Relaxed structures from a DFT study of these cases:
- MoO2Cl2 adsorbed on a full inhibitor layer of (dimethylamino)trimethylsilane (bound by SiMe3(NMe2) + H* → SiC3H9* + C2H7N; 3.4 per nm²) on amorphous InGaZnO4 with 6.9 OH per nm²
- the reaction O-[C3H9Si]* + MoO2Cl2 → O-MoO2Cl* + [C3H9Si]Cl at a full inhibitor layer of (dimethylamino)trimethylsilane (bound by SiMe3(NMe2) + H* → SiC3H9* + C2H7N; 3.4 per nm²) on amorphous InGaZnO4 with 6.9 OH per nm²
- MoO2Cl2 adsorbed on a full inhibitor layer of (dimethylamino)trimethylsilane (bound by SiMe3(NMe2) + H* → SiC3H9* + C2H7N; 3.4 per nm²), less one molecule per cell, on amorphous InGaZnO4 with 6.9 OH per nm²
- the reaction O-[C3H9Si]* + MoO2Cl2 → O-MoO2Cl* + [C3H9Si]Cl at a full inhibitor layer of (dimethylamino)trimethylsilane (bound by SiMe3(NMe2) + H* → SiC3H9* + C2H7N; 3.4 per nm²), less one molecule per cell, on amorphous InGaZnO4 with 6.9 OH per nm²
- the reaction MoO2Cl2 → MoO2Cl* + Cl* at a full inhibitor layer of (dimethylamino)trimethylsilane (bound by SiMe3(NMe2) + H* → SiC3H9* + C2H7N; 3.4 per nm²), less one molecule per cell, on amorphous InGaZnO4 with 6.9 OH per nm²

They can include metastable forms and reference structures, such as a clean host or a free molecule. Learned potentials proposed many of the starting structures, and made any amorphous part.

A slab (C12Cl2Ga12H46In12MoO57Si4Zn12), relaxed in r2SCAN+rVV10 with the first 49 atoms held:
158
Lattice="10.829 0 0 0.3179 10.7511 0 0 0 32.5" pbc="T T F"
H 6.159 1.301 6.038
H 9.985 6.903 6
O 6.706 1.677 6.732
H 1.831 8.44 6.737
O 10.09 6.826 6.95
O 8.868 9.608 7.05
H 6.772 5.285 7.134
O 2.513 8.651 7.381
H 3.297 10.146 7.561
Zn 3.717 7.121 7.902
Zn 6.086 3.032 8.03
O 6.423 4.947 7.963
O 2.601 5.678 8.016
In 7.698 0.346 8.124
Zn 0.766 6.134 8.088
Ga 9.493 8.29 8.071
O 3.888 10.652 8.162
O 5.386 7.717 8.442
O 4.489 2.702 9.114
O 0.259 7.92 9.051
O 1.716 3.176 9.243
Zn 1.709 9.127 9.236
Ga 4.83 9.322 9.173
O 7.258 2.042 9.269
In 2.622 1.39 9.402
H 9.552 5.044 9.396
O 10.501 5.272 9.447
O 6.345 10.305 9.376
O 8.415 7.617 9.45
In 3.377 4.463 9.578
In 6.727 6.307 9.645
O 9.246 10.389 9.787
O 0.994 0.127 9.881
O 3.435 8.629 10.243
In 5.629 1.426 10.6
O 8.09 4.944 10.619
O 4.987 5.459 10.582
Ga 10.218 0.599 10.681
O 9.913 2.411 10.734
Zn 8.079 2.971 10.749
In 10.23 7.105 10.838
In 7.68 9.351 10.783
In 0.573 3.853 10.89
O 3.678 0.929 11.12
O 2.184 5.177 11.183
Zn 4.381 7.154 11.381
O 6.287 7.765 11.385
O 6.467 2.804 11.964
Zn 2.419 8.977 11.968
O 0.558 8.514 11.877
O 6.578 0.07 11.98
O 1.535 2.354 12.103
O 10.396 5.541 12.209
Zn 5.694 4.578 12.27
Ga 8.675 4.987 12.442
O 9.947 0.351 12.517
O 8.75 8.324 12.458
Ga 2.892 1.192 12.853
O 3.304 7.323 12.901
Ga 7.096 7.56 13.099
Ga 10.258 9.344 13.07
O 8.9 3.305 13.2
O 7.181 5.73 13.219
In 2.319 5.417 13.264
O 3.069 10.104 13.321
In 10.745 2.181 13.436
In 6.542 1.237 13.618
O 4.277 4.614 13.618
O 4.452 1.652 13.862
Zn 4.11 8.606 14.15
O 6.013 8.47 14.273
O 1.633 1.333 14.429
O 0.936 4.034 14.498
Ga 4.727 3.245 14.727
O 1.365 6.532 14.819
O 10.784 9.618 14.806
O 6.598 2.937 15.021
Ga 8.408 3.355 15.008
O 7.415 0.004 15.103
Zn 1.863 10.296 15.143
H 1.865 7.284 15.218
O 9.721 2.086 15.44
O 9.134 4.938 15.539
O 8.378 7.896 15.582
Ga 0.229 5.319 15.738
O 2.818 8.65 15.658
Ga 7.034 9.152 15.682
Zn 9.215 0.284 15.767
H 5.106 5.65 15.97
In 1.498 2.564 16.07
H 3.99 0.462 16.186
O 3.546 3.347 16.175
Zn 10.324 8.408 16.228
H 3.519 4.242 16.534
Ga 8.571 6.365 16.588
H 3.136 8.624 16.566
H 5.029 7.179 16.808
H 5.394 1.274 16.878
C 4.842 6.11 16.931
O 10.399 6.671 16.942
O 1.371 0.673 16.982
C 4.475 0.738 17.129
H 3.764 5.998 17.099
O 0.911 4.238 17.204
O 6.214 9.079 17.286
H 0.519 0.418 17.368
O 10.041 10 17.364
H 6.232 3.173 17.611
H 3.816 1.424 17.657
O 7.485 5.948 17.905
H 2.743 9.566 18.237
Si 5.193 10.009 18.163
Si 5.975 5.529 18.316
H 3.629 8.019 18.324
H 7.939 1.344 18.502
C 5.935 3.678 18.534
C 3.631 9.065 18.632
H 1.339 6.863 18.744
H 4.957 3.285 18.822
H 9.217 3.997 18.815
H 9.596 1.808 18.864
Si 0.833 4.466 18.864
H 7.746 8.631 18.957
Si 9.738 10.142 18.99
H 2.808 5.955 19.145
C 8.785 1.137 19.163
H 1.307 2.041 19.234
H 2.784 2.995 19.321
H 6.655 3.402 19.31
C 1.734 6.025 19.322
C 9.907 4.54 19.463
H 9.545 5.566 19.511
H 9.221 7.818 19.476
C 1.722 2.988 19.585
C 8.65 8.748 19.555
H 6.449 0.449 19.736
H 3.515 9.051 19.719
H 1.256 10.715 19.7
C 5.866 10.596 19.805
H 5.588 7.424 19.881
H 0.911 9 19.913
C 5.599 6.336 19.956
C 0.483 10.002 19.987
H 8.499 1.41 20.182
H 4.763 0.468 20.25
H 4.652 6.013 20.394
H 1.592 6.253 20.383
H 9.82 4.106 20.462
H 6.059 9.776 20.499
H 6.401 6.061 20.648
H 8.364 8.867 20.604
H 1.653 2.992 20.676
H 11.074 10.177 21.041
O 7.576 3.791 21.851
Cl 4.439 3.054 21.987
O 7.053 1.224 22.47
Mo 6.544 2.801 22.727
Cl 6.712 3.292 24.916

A slab (C12Cl2Ga12H46In12MoO57Si4Zn12), relaxed in r2SCAN+rVV10 with the first 49 atoms held:
158
Lattice="10.829 0 0 0.3179 10.7511 0 0 0 32.5" pbc="T T F"
H 6.159 1.301 6.038
H 9.985 6.903 6
O 6.706 1.677 6.732
H 1.831 8.44 6.737
O 10.09 6.826 6.95
O 8.868 9.608 7.05
H 6.772 5.285 7.134
O 2.513 8.651 7.381
H 3.297 10.146 7.561
Zn 3.717 7.121 7.902
Zn 6.086 3.032 8.03
O 6.423 4.947 7.963
O 2.601 5.678 8.016
In 7.698 0.346 8.124
Zn 0.766 6.134 8.088
Ga 9.493 8.29 8.071
O 3.888 10.652 8.162
O 5.386 7.717 8.442
O 4.489 2.702 9.114
O 0.259 7.92 9.051
O 1.716 3.176 9.243
Zn 1.709 9.127 9.236
Ga 4.83 9.322 9.173
O 7.258 2.042 9.269
In 2.622 1.39 9.402
H 9.552 5.044 9.396
O 10.501 5.272 9.447
O 6.345 10.305 9.376
O 8.415 7.617 9.45
In 3.377 4.463 9.578
In 6.727 6.307 9.645
O 9.246 10.389 9.787
O 0.994 0.127 9.881
O 3.435 8.629 10.243
In 5.629 1.426 10.6
O 8.09 4.944 10.619
O 4.987 5.459 10.582
Ga 10.218 0.599 10.681
O 9.913 2.411 10.734
Zn 8.079 2.971 10.749
In 10.23 7.105 10.838
In 7.68 9.351 10.783
In 0.573 3.853 10.89
O 3.678 0.929 11.12
O 2.184 5.177 11.183
Zn 4.381 7.154 11.381
O 6.287 7.765 11.385
O 6.467 2.804 11.964
Zn 2.419 8.977 11.968
O 0.558 8.515 11.874
O 6.579 0.07 11.98
O 1.535 2.354 12.103
O 10.397 5.542 12.21
Zn 5.695 4.578 12.269
Ga 8.676 4.987 12.442
O 9.947 0.351 12.517
O 8.751 8.324 12.456
Ga 2.892 1.192 12.853
O 3.302 7.322 12.901
Ga 7.098 7.561 13.102
Ga 10.259 9.344 13.066
O 8.902 3.306 13.199
O 7.181 5.731 13.219
In 2.318 5.416 13.265
O 3.068 10.103 13.322
In 10.745 2.181 13.437
In 6.542 1.234 13.62
O 4.276 4.614 13.615
O 4.453 1.653 13.859
Zn 4.109 8.603 14.152
O 6.012 8.473 14.273
O 1.634 1.334 14.43
O 0.934 4.032 14.501
Ga 4.726 3.245 14.725
O 1.369 6.525 14.827
O 10.788 9.615 14.802
O 6.597 2.938 15.012
Ga 8.408 3.352 15.008
O 7.42 0.002 15.101
Zn 1.864 10.294 15.14
H 1.868 7.278 15.225
O 9.72 2.081 15.437
O 9.131 4.935 15.542
O 8.378 7.891 15.568
Ga 0.227 5.312 15.744
O 2.819 8.648 15.66
Ga 7.039 9.15 15.681
Zn 9.221 0.279 15.767
H 5.113 5.669 15.951
In 1.498 2.561 16.073
H 3.988 0.449 16.176
O 3.543 3.349 16.171
Zn 10.33 8.399 16.216
H 3.528 4.24 16.542
Ga 8.571 6.366 16.585
H 3.137 8.623 16.568
H 5.035 7.191 16.804
H 5.387 1.277 16.862
C 4.849 6.121 16.916
O 10.399 6.668 16.941
O 1.373 0.665 16.98
C 4.472 0.735 17.116
H 3.771 6.005 17.081
O 0.895 4.225 17.212
O 6.229 9.087 17.291
H 0.526 0.411 17.372
O 10.043 9.984 17.359
H 6.276 3.194 17.523
H 3.808 1.417 17.641
O 7.486 5.98 17.913
H 2.758 9.561 18.246
Si 5.203 10.018 18.161
Si 5.98 5.52 18.295
H 3.651 8.019 18.329
H 7.946 1.325 18.468
C 5.954 3.666 18.456
C 3.65 9.065 18.639
H 4.972 3.263 18.708
H 1.352 6.851 18.741
H 9.606 1.798 18.797
H 9.214 3.986 18.858
Si 0.834 4.453 18.874
H 7.74 8.645 18.979
Si 9.747 10.14 18.983
C 8.798 1.137 19.127
H 2.818 5.928 19.123
H 6.654 3.368 19.241
H 1.263 2.032 19.281
H 2.77 2.948 19.283
C 1.748 6.011 19.315
C 9.91 4.542 19.489
H 9.551 5.57 19.517
H 9.214 7.822 19.479
C 1.72 2.974 19.59
C 8.652 8.757 19.565
H 6.433 0.508 19.729
H 3.536 9.05 19.725
H 1.273 10.697 19.677
C 5.864 10.632 19.802
H 5.549 7.373 19.906
H 0.908 8.989 19.917
C 5.588 6.284 19.955
C 0.493 9.997 19.977
H 8.522 1.451 20.135
H 4.741 0.486 20.236
H 4.655 5.924 20.392
H 1.625 6.24 20.378
H 9.833 4.127 20.498
H 6.072 9.816 20.499
H 6.405 6.019 20.635
H 8.381 8.877 20.618
H 1.709 3.005 20.683
H 11.091 10.191 21.03
O 4.567 3.171 21.392
O 7.253 3.125 21.654
Mo 5.811 3.002 22.502
Cl 5.679 0.987 23.491
Cl 5.688 4.662 24.014

A slab (C12Cl2Ga12H46In12MoO57Si4Zn12), relaxed in r2SCAN+rVV10 with the first 49 atoms held:
158
Lattice="10.829 0 0 0.3179 10.7511 0 0 0 32.5" pbc="T T F"
H 6.159 1.301 6.038
H 9.985 6.903 6
O 6.706 1.677 6.732
H 1.831 8.44 6.737
O 10.09 6.826 6.95
O 8.868 9.608 7.05
H 6.772 5.285 7.134
O 2.513 8.651 7.381
H 3.297 10.146 7.561
Zn 3.717 7.121 7.902
Zn 6.086 3.032 8.03
O 6.423 4.947 7.963
O 2.601 5.678 8.016
In 7.698 0.346 8.124
Zn 0.766 6.134 8.088
Ga 9.493 8.29 8.071
O 3.888 10.652 8.162
O 5.386 7.717 8.442
O 4.489 2.702 9.114
O 0.259 7.92 9.051
O 1.716 3.176 9.243
Zn 1.709 9.127 9.236
Ga 4.83 9.322 9.173
O 7.258 2.042 9.269
In 2.622 1.39 9.402
H 9.552 5.044 9.396
O 10.501 5.272 9.447
O 6.345 10.305 9.376
O 8.415 7.617 9.45
In 3.377 4.463 9.578
In 6.727 6.307 9.645
O 9.246 10.389 9.787
O 0.994 0.127 9.881
O 3.435 8.629 10.243
In 5.629 1.426 10.6
O 8.09 4.944 10.619
O 4.987 5.459 10.582
Ga 10.218 0.599 10.681
O 9.913 2.411 10.734
Zn 8.079 2.971 10.749
In 10.23 7.105 10.838
In 7.68 9.351 10.783
In 0.573 3.853 10.89
O 3.678 0.929 11.12
O 2.184 5.177 11.183
Zn 4.381 7.154 11.381
O 6.287 7.765 11.385
O 6.467 2.804 11.964
Zn 2.419 8.977 11.968
O 0.559 8.515 11.874
O 6.576 0.069 11.98
O 1.536 2.353 12.102
O 10.398 5.54 12.209
Zn 5.693 4.578 12.271
Ga 8.676 4.986 12.441
O 9.948 0.351 12.517
O 8.752 8.324 12.457
Ga 2.892 1.191 12.852
O 3.302 7.322 12.901
Ga 7.099 7.559 13.099
Ga 10.261 9.344 13.068
O 8.902 3.306 13.199
O 7.182 5.73 13.22
In 2.313 5.419 13.265
O 3.068 10.104 13.322
In 10.747 2.183 13.436
In 6.538 1.233 13.62
O 4.274 4.614 13.616
O 4.451 1.654 13.859
Zn 4.107 8.605 14.149
O 6.011 8.47 14.267
O 1.633 1.335 14.431
O 0.938 4.037 14.498
Ga 4.726 3.246 14.726
O 1.337 6.549 14.804
O 10.783 9.618 14.805
O 6.597 2.936 15.019
Ga 8.407 3.354 15.007
O 7.412 0.002 15.106
Zn 1.864 10.297 15.144
H 1.851 7.285 15.213
O 9.72 2.084 15.438
O 9.133 4.937 15.538
O 8.374 7.895 15.577
Ga 0.225 5.321 15.734
O 2.813 8.646 15.656
Ga 7.029 9.148 15.678
Zn 9.215 0.282 15.766
H 5.085 5.65 15.972
In 1.499 2.566 16.072
H 4.002 0.473 16.181
O 3.548 3.346 16.175
Zn 10.327 8.405 16.223
H 3.524 4.241 16.537
Ga 8.566 6.365 16.585
H 3.133 8.613 16.563
H 5.008 7.179 16.808
H 5.412 1.268 16.878
C 4.823 6.11 16.933
O 10.393 6.671 16.944
O 1.375 0.676 16.987
C 4.485 0.743 17.126
H 3.746 5.996 17.104
O 0.917 4.247 17.2
O 6.188 9.066 17.27
H 0.521 0.419 17.366
O 10.055 10.003 17.362
H 3.833 1.438 17.649
H 6.207 3.174 17.613
O 7.471 5.948 17.894
H 2.733 9.56 18.205
Si 5.186 10.009 18.157
Si 5.963 5.533 18.314
H 3.628 8.023 18.361
H 7.943 1.343 18.496
C 5.923 3.682 18.538
C 3.618 9.08 18.631
H 1.361 6.866 18.743
H 4.948 3.293 18.839
H 9.218 3.996 18.802
H 9.599 1.809 18.864
Si 0.83 4.472 18.86
H 7.745 8.64 18.931
Si 9.744 10.142 18.986
C 8.788 1.136 19.159
H 2.814 5.942 19.166
H 1.263 2.045 19.265
H 2.762 2.967 19.301
H 6.652 3.406 19.306
C 1.738 6.025 19.327
C 9.901 4.548 19.45
H 9.217 7.814 19.441
H 9.535 5.573 19.487
C 8.649 8.745 19.531
C 1.707 2.989 19.587
H 6.475 0.409 19.726
H 3.485 9.105 19.715
H 1.257 10.71 19.713
C 5.874 10.585 19.796
H 5.569 7.432 19.872
H 0.907 8.995 19.923
C 5.589 6.345 19.952
C 0.481 9.997 19.994
H 4.788 0.483 20.235
H 8.499 1.405 20.178
H 4.644 6.018 20.393
H 1.584 6.254 20.386
H 9.811 4.121 20.452
H 6.04 9.763 20.494
H 6.392 6.08 20.646
H 8.36 8.851 20.581
H 1.662 3.017 20.679
H 11.062 10.173 21.046
O 7.573 3.807 21.858
Cl 4.446 3.037 21.986
O 7.084 1.233 22.465
Mo 6.553 2.801 22.728
Cl 6.71 3.284 24.92

A slab (C12Cl2Ga12H46In12MoO57Si4Zn12), relaxed in r2SCAN+rVV10 with the first 49 atoms held:
158
Lattice="10.829 0 0 0.3179 10.7511 0 0 0 32.5" pbc="T T F"
H 6.159 1.301 6.038
H 9.985 6.903 6
O 6.706 1.677 6.732
H 1.831 8.44 6.737
O 10.09 6.826 6.95
O 8.868 9.608 7.05
H 6.772 5.285 7.134
O 2.513 8.651 7.381
H 3.297 10.146 7.561
Zn 3.717 7.121 7.902
Zn 6.086 3.032 8.03
O 6.423 4.947 7.963
O 2.601 5.678 8.016
In 7.698 0.346 8.124
Zn 0.766 6.134 8.088
Ga 9.493 8.29 8.071
O 3.888 10.652 8.162
O 5.386 7.717 8.442
O 4.489 2.702 9.114
O 0.259 7.92 9.051
O 1.716 3.176 9.243
Zn 1.709 9.127 9.236
Ga 4.83 9.322 9.173
O 7.258 2.042 9.269
In 2.622 1.39 9.402
H 9.552 5.044 9.396
O 10.501 5.272 9.447
O 6.345 10.305 9.376
O 8.415 7.617 9.45
In 3.377 4.463 9.578
In 6.727 6.307 9.645
O 9.246 10.389 9.787
O 0.994 0.127 9.881
O 3.435 8.629 10.243
In 5.629 1.426 10.6
O 8.09 4.944 10.619
O 4.987 5.459 10.582
Ga 10.218 0.599 10.681
O 9.913 2.411 10.734
Zn 8.079 2.971 10.749
In 10.23 7.105 10.838
In 7.68 9.351 10.783
In 0.573 3.853 10.89
O 3.678 0.929 11.12
O 2.184 5.177 11.183
Zn 4.381 7.154 11.381
O 6.287 7.765 11.385
O 6.467 2.804 11.964
Zn 2.419 8.977 11.968
O 0.557 8.518 11.878
O 6.591 0.079 11.973
O 1.528 2.354 12.18
O 10.401 5.54 12.208
Zn 5.695 4.583 12.261
Ga 8.674 4.994 12.444
O 8.752 8.325 12.433
O 9.968 0.356 12.516
Ga 2.903 1.22 12.848
O 3.299 7.345 12.901
Ga 7.11 7.578 13.142
Ga 10.235 9.349 13.055
O 8.903 3.296 13.163
O 7.164 5.736 13.207
In 2.292 5.457 13.258
O 3.012 10.147 13.308
In 10.736 2.161 13.5
In 6.541 1.225 13.62
O 4.234 4.603 13.585
O 4.445 1.649 13.857
Zn 4.088 8.618 14.162
O 5.973 8.569 14.213
O 0.979 4.084 14.51
O 1.598 1.346 14.606
Ga 4.737 3.268 14.694
O 1.253 6.629 14.732
O 10.742 9.647 14.793
O 6.58 2.946 15.001
Ga 8.377 3.367 14.965
Zn 1.802 10.242 14.956
O 7.402 0.036 15.129
H 1.789 7.328 15.171
O 8.269 7.853 15.344
O 9.661 2.107 15.427
O 9.121 4.966 15.401
O 2.773 8.698 15.636
Ga 0.184 5.386 15.701
Ga 7.006 9.178 15.655
Zn 9.184 0.352 15.902
H 5.088 5.594 15.862
In 1.606 2.766 16.099
O 3.683 3.302 16.233
Zn 10.229 8.418 16.155
Ga 8.466 6.368 16.426
H 4.003 0.509 16.489
H 3.066 8.679 16.554
H 4.922 7.135 16.669
C 4.771 6.062 16.8
H 4.122 2.781 16.922
H 3.707 5.854 16.934
O 10.263 6.703 16.862
H 5.538 1.157 17.089
O 0.905 4.417 17.205
O 6.252 9.009 17.278
O 9.804 9.883 17.348
C 4.596 0.691 17.391
H 6.202 3.124 17.639
Cl 1.176 0.988 17.684
O 7.408 5.891 17.737
H 4.042 1.357 18.054
H 3.671 7.903 18.125
Si 5.894 5.523 18.201
H 2.788 9.451 18.199
Si 5.263 9.842 18.287
H 1.193 7.216 18.425
H 7.374 0.874 18.543
C 5.906 3.687 18.528
C 3.66 8.9 18.562
H 8.97 1.606 18.707
Si 0.77 4.79 18.842
H 4.964 3.292 18.913
H 7.879 8.093 18.914
H 9.127 5.219 19.029
Si 9.535 9.986 18.982
C 8.295 0.851 19.127
C 1.451 6.483 19.187
H 2.786 3.361 19.321
H 6.664 3.491 19.293
H 9.544 3.524 19.294
H 2.536 6.439 19.275
H 9.524 7.594 19.298
C 9.87 4.552 19.465
C 8.767 8.363 19.482
H 2.259 0.839 19.597
H 3.489 8.756 19.629
H 1.066 9.546 19.74
C 1.839 3.603 19.811
C 5.534 6.34 19.837
H 5.625 7.425 19.814
H 1.292 2.682 20.01
C 5.972 10.16 19.995
H 8.058 1.154 20.148
H 1.064 6.843 20.145
H 6.981 9.79 20.132
C 11.039 10.126 20.09
H 0.201 0.411 20.232
H 5.671 0.481 20.203
O 2.964 0.614 20.235
H 4.539 6.087 20.214
H 9.87 4.71 20.548
H 8.528 8.322 20.547
H 6.259 5.969 20.567
H 5.343 9.683 20.748
H 2.077 4.064 20.774
H 10.767 9.734 21.075
Mo 3.086 1.173 22.004
Cl 4.623 2.833 22.21
O 1.594 1.675 22.599
O 3.902 10.605 22.923

A slab (C12Ga12H46In12O55Si4Zn12), relaxed in r2SCAN+rVV10 with the first 49 atoms held:
153
Lattice="10.829 0 0 0.3179 10.7511 0 0 0 30" pbc="T T F"
H 6.159 1.301 6.038
H 9.985 6.903 6
O 6.706 1.677 6.732
H 1.831 8.44 6.737
O 10.09 6.826 6.95
O 8.868 9.608 7.05
H 6.772 5.285 7.134
O 2.513 8.651 7.381
H 3.297 10.146 7.561
Zn 3.717 7.121 7.902
Zn 6.086 3.032 8.03
O 6.423 4.947 7.963
O 2.601 5.678 8.016
In 7.698 0.346 8.124
Zn 0.766 6.134 8.088
Ga 9.493 8.29 8.071
O 3.888 10.652 8.162
O 5.386 7.717 8.442
O 4.489 2.702 9.114
O 0.259 7.92 9.051
O 1.716 3.176 9.243
Zn 1.709 9.127 9.236
Ga 4.83 9.322 9.173
O 7.258 2.042 9.269
In 2.622 1.39 9.402
H 9.552 5.044 9.396
O 10.501 5.272 9.447
O 6.345 10.305 9.376
O 8.415 7.617 9.45
In 3.377 4.463 9.578
In 6.727 6.307 9.645
O 9.246 10.389 9.787
O 0.994 0.127 9.881
O 3.435 8.629 10.243
In 5.629 1.426 10.6
O 8.09 4.944 10.619
O 4.987 5.459 10.582
Ga 10.218 0.599 10.681
O 9.913 2.411 10.734
Zn 8.079 2.971 10.749
In 10.23 7.105 10.838
In 7.68 9.351 10.783
In 0.573 3.853 10.89
O 3.678 0.929 11.12
O 2.184 5.177 11.183
Zn 4.381 7.154 11.381
O 6.287 7.765 11.385
O 6.467 2.804 11.964
Zn 2.419 8.977 11.968
O 0.561 8.514 11.869
O 6.58 0.07 11.98
O 1.537 2.358 12.106
O 10.397 5.543 12.212
Zn 5.695 4.577 12.271
Ga 8.675 4.989 12.443
O 9.949 0.352 12.517
O 8.752 8.323 12.456
Ga 2.893 1.192 12.856
O 3.303 7.32 12.901
Ga 7.097 7.562 13.103
Ga 10.262 9.344 13.059
O 8.902 3.309 13.2
O 7.18 5.732 13.221
In 2.32 5.414 13.266
O 3.068 10.104 13.319
In 10.749 2.185 13.44
In 6.542 1.229 13.622
O 4.275 4.604 13.616
O 4.453 1.642 13.87
Zn 4.109 8.604 14.148
O 6.012 8.475 14.272
O 1.639 1.337 14.432
O 0.932 4.028 14.512
Ga 4.729 3.239 14.728
O 1.386 6.509 14.842
O 10.795 9.607 14.792
O 6.598 2.932 15.018
Ga 8.408 3.349 15.007
Zn 1.867 10.296 15.139
O 7.732 10.75 15.108
H 1.875 7.274 15.227
O 9.72 2.076 15.429
O 9.126 4.929 15.556
O 8.368 7.892 15.584
Zn 9.223 0.271 15.747
O 2.821 8.648 15.651
Ga 7.026 9.15 15.689
Ga 0.227 5.306 15.755
H 5.216 5.639 15.913
In 1.506 2.561 16.078
O 3.553 3.337 16.182
Zn 10.333 8.397 16.209
H 4.013 0.506 16.274
H 3.55 4.225 16.558
Ga 8.572 6.366 16.595
H 3.139 8.625 16.56
H 5.093 7.169 16.752
C 4.922 6.096 16.866
O 10.4 6.668 16.935
O 1.39 0.666 16.981
H 5.419 1.299 16.981
H 3.84 5.973 16.996
C 4.499 0.76 17.222
O 0.881 4.211 17.234
O 6.204 9.079 17.293
O 10.076 9.99 17.336
H 0.544 0.398 17.369
H 6.42 3.199 17.62
H 3.84 1.436 17.763
O 7.53 5.982 17.963
H 3.582 8.027 18.242
H 2.721 9.592 18.218
Si 5.186 9.985 18.203
H 7.575 1.06 18.255
Si 6.005 5.531 18.298
H 9.15 1.829 18.381
C 6 3.683 18.506
C 3.595 9.057 18.601
H 5.013 3.251 18.67
H 1.125 6.936 18.807
C 8.479 1.112 18.868
Si 0.924 4.477 18.891
H 2.722 6.177 18.868
Si 9.671 10.215 18.927
H 7.813 8.549 18.962
H 1.806 2.148 19.126
H 9.323 4.991 19.141
C 1.703 6.125 19.251
H 3.075 3.342 19.401
H 6.631 3.416 19.358
H 9.351 7.862 19.483
C 8.712 8.749 19.545
C 2.019 3.123 19.575
H 0.754 0.363 19.664
C 10.071 4.399 19.672
H 3.466 8.985 19.684
H 8.201 1.529 19.838
H 9.701 3.377 19.756
H 5.477 7.414 19.828
H 6.429 0.263 19.917
C 5.518 6.328 19.911
C 5.826 10.441 19.899
H 0.908 9.394 20.011
C 0.371 10.345 19.99
H 4.554 5.977 20.287
H 1.76 6.289 20.331
H 4.727 0.3 20.366
H 5.962 9.557 20.527
H 8.425 8.87 20.592
H 1.882 3.02 20.655
H 10.146 4.802 20.687
H 6.278 6.082 20.657
H 10.908 10.578 21.019

A slab (C12Cl2Ga12H46In12MoO57Si4Zn12), relaxed in r2SCAN+rVV10 with the first 49 atoms held:
158
Lattice="10.829 0 0 0.3179 10.7511 0 0 0 32.5" pbc="T T F"
H 6.159 1.301 6.038
H 9.985 6.903 6
O 6.706 1.677 6.732
H 1.831 8.44 6.737
O 10.09 6.826 6.95
O 8.868 9.608 7.05
H 6.772 5.285 7.134
O 2.513 8.651 7.381
H 3.297 10.146 7.561
Zn 3.717 7.121 7.902
Zn 6.086 3.032 8.03
O 6.423 4.947 7.963
O 2.601 5.678 8.016
In 7.698 0.346 8.124
Zn 0.766 6.134 8.088
Ga 9.493 8.29 8.071
O 3.888 10.652 8.162
O 5.386 7.717 8.442
O 4.489 2.702 9.114
O 0.259 7.92 9.051
O 1.716 3.176 9.243
Zn 1.709 9.127 9.236
Ga 4.83 9.322 9.173
O 7.258 2.042 9.269
In 2.622 1.39 9.402
H 9.552 5.044 9.396
O 10.501 5.272 9.447
O 6.345 10.305 9.376
O 8.415 7.617 9.45
In 3.377 4.463 9.578
In 6.727 6.307 9.645
O 9.246 10.389 9.787
O 0.994 0.127 9.881
O 3.435 8.629 10.243
In 5.629 1.426 10.6
O 8.09 4.944 10.619
O 4.987 5.459 10.582
Ga 10.218 0.599 10.681
O 9.913 2.411 10.734
Zn 8.079 2.971 10.749
In 10.23 7.105 10.838
In 7.68 9.351 10.783
In 0.573 3.853 10.89
O 3.678 0.929 11.12
O 2.184 5.177 11.183
Zn 4.381 7.154 11.381
O 6.287 7.765 11.385
O 6.467 2.804 11.964
Zn 2.419 8.977 11.968
O 0.555 8.526 11.862
O 6.584 0.065 11.986
O 1.529 2.369 12.101
O 10.401 5.552 12.207
Zn 5.704 4.571 12.268
Ga 8.678 4.999 12.434
O 9.924 0.352 12.515
O 8.742 8.311 12.476
Ga 2.885 1.181 12.851
O 3.308 7.322 12.9
Ga 7.076 7.546 13.084
Ga 10.252 9.342 13.059
O 7.188 5.727 13.222
O 8.914 3.381 13.279
In 2.337 5.404 13.264
O 3.1 10.084 13.318
In 10.721 2.194 13.431
O 4.294 4.609 13.619
In 6.543 1.171 13.664
O 4.46 1.627 13.841
Zn 4.135 8.584 14.167
O 6.042 8.374 14.336
O 1.609 1.302 14.38
O 0.872 4.017 14.524
Ga 4.75 3.218 14.701
O 10.762 9.569 14.797
O 1.488 6.438 14.89
O 6.614 2.89 15.013
Ga 8.415 3.394 15.09
Zn 1.861 10.259 15.109
O 7.681 10.625 15.15
H 1.94 7.228 15.268
O 9.696 2.054 15.415
Zn 9.173 0.253 15.711
O 2.847 8.638 15.666
Ga 0.278 5.293 15.822
Ga 6.963 9.043 15.827
O 9.1 4.892 15.908
In 1.478 2.515 16.039
O 3.525 3.3 16.102
O 8.341 7.85 16.071
H 3.977 0.536 16.218
Zn 10.335 8.438 16.3
H 3.435 4.209 16.415
H 4.581 5.687 16.597
H 3.186 8.68 16.567
O 1.365 0.619 16.903
H 5.482 1.179 16.86
O 10.616 6.708 16.982
C 4.505 0.776 17.147
Ga 8.781 6.351 17.051
O 0.952 4.16 17.245
H 6.72 4.551 17.223
H 0.511 0.335 17.275
O 5.889 8.983 17.273
O 10.134 10.097 17.345
H 3.001 5.515 17.439
C 4.029 5.864 17.528
H 3.973 6.946 17.611
H 3.951 1.56 17.652
H 7.342 0.972 17.944
H 8.783 1.988 17.927
H 5.806 3.205 17.879
C 6.339 4.124 18.153
H 2.528 9.818 18.16
Si 5.023 10.019 18.207
C 8.222 1.263 18.524
H 3.211 8.254 18.651
C 3.338 9.334 18.708
H 1.93 1.863 18.781
H 7.164 3.856 18.806
O 8.31 6.152 18.779
H 3.251 3.008 18.878
Si 1.018 4.137 18.931
H 7.806 8.767 18.949
Si 9.589 10.507 18.854
Si 5.072 5.206 18.959
H 9.381 3.982 19.151
H 0.735 6.543 19.235
C 2.259 2.786 19.265
H 7.881 1.779 19.422
H 2.448 6.168 19.382
H 10.187 2.46 19.525
C 10.25 3.538 19.634
C 1.449 5.811 19.613
H 9.396 8.285 19.638
C 8.648 9.084 19.564
H 0.66 0.649 19.678
Cl 5.715 7.054 19.746
H 6.399 0.26 19.83
H 3.189 9.582 19.763
C 5.743 10.534 19.856
C 10.691 0.002 20.034
H 4.715 0.516 20.257
H 2.353 2.577 20.332
H 0.621 9.776 20.251
H 4.583 3.325 20.505
C 4.502 4.409 20.544
Mo 8.234 6.24 20.639
H 8.298 9.324 20.567
H 5.783 9.713 20.574
H 10.192 3.768 20.699
H 1.34 5.786 20.698
H 3.498 4.685 20.858
H 10.325 0.41 20.98
O 7.632 4.719 21.074
O 9.848 6.244 21.13
H 5.203 4.758 21.302
Cl 7.434 7.598 22.362
